Relaxed crystal structures

SrBi2Ta2O9 (Cmc21), relaxed in HSE06:
{"group": "Cmc2_1", "cell": {"a": 25.32, "b": 5.545, "c": 5.567}, "sites": [["Sr", "4a", 0, 0.2478, 0], ["Bi", "8b", 0.2001, 0.2849, 0.104], ["Ta", "8b", 0.0824, 0.2524, 0.4977], ["O", "4a", 0, 0.2064, 0.4841], ["O", "8b", 0.0666, 0.4929, 0.7442], ["O", "8b", 0.0828, 0.0104, 0.229], ["O", "8b", 0.155, 0.3201, 0.4784], ["O", "8b", 0.2514, 0.0271, 0.3044]]}

Ba2LaTaO6 (C2/m), relaxed in HSE06:
{"group": "C2/m", "cell": {"a": 10.508, "b": 6.088, "c": 6.149, "beta": 125.08}, "sites": [["Ba", "4i", 0.2478, 0, 0.7402], ["La", "2a", 0, 0, 0], ["Ta", "2d", 0, 0.5, 0.5], ["O", "4i", 0.2739, 0, 0.2017], ["O", "8j", 0.0399, 0.2691, 0.3149]]}

KTaB2O6 (Pmn21), relaxed in HSE06:
{"group": "Pmn2_1", "cell": {"a": 7.446, "b": 3.91, "c": 9.417}, "sites": [["K", "2a", 0, 0.0188, 0], ["Ta", "2a", 0, 0.3331, 0.3899], ["B", "4b", 0.1655, 0.5141, 0.6781], ["O", "2a", 0, 0.5401, 0.7471], ["O", "2a", 0, 0.8626, 0.3904], ["O", "4b", 0.1821, 0.3786, 0.5468], ["O", "4b", 0.1905, 0.3611, 0.2481]]}
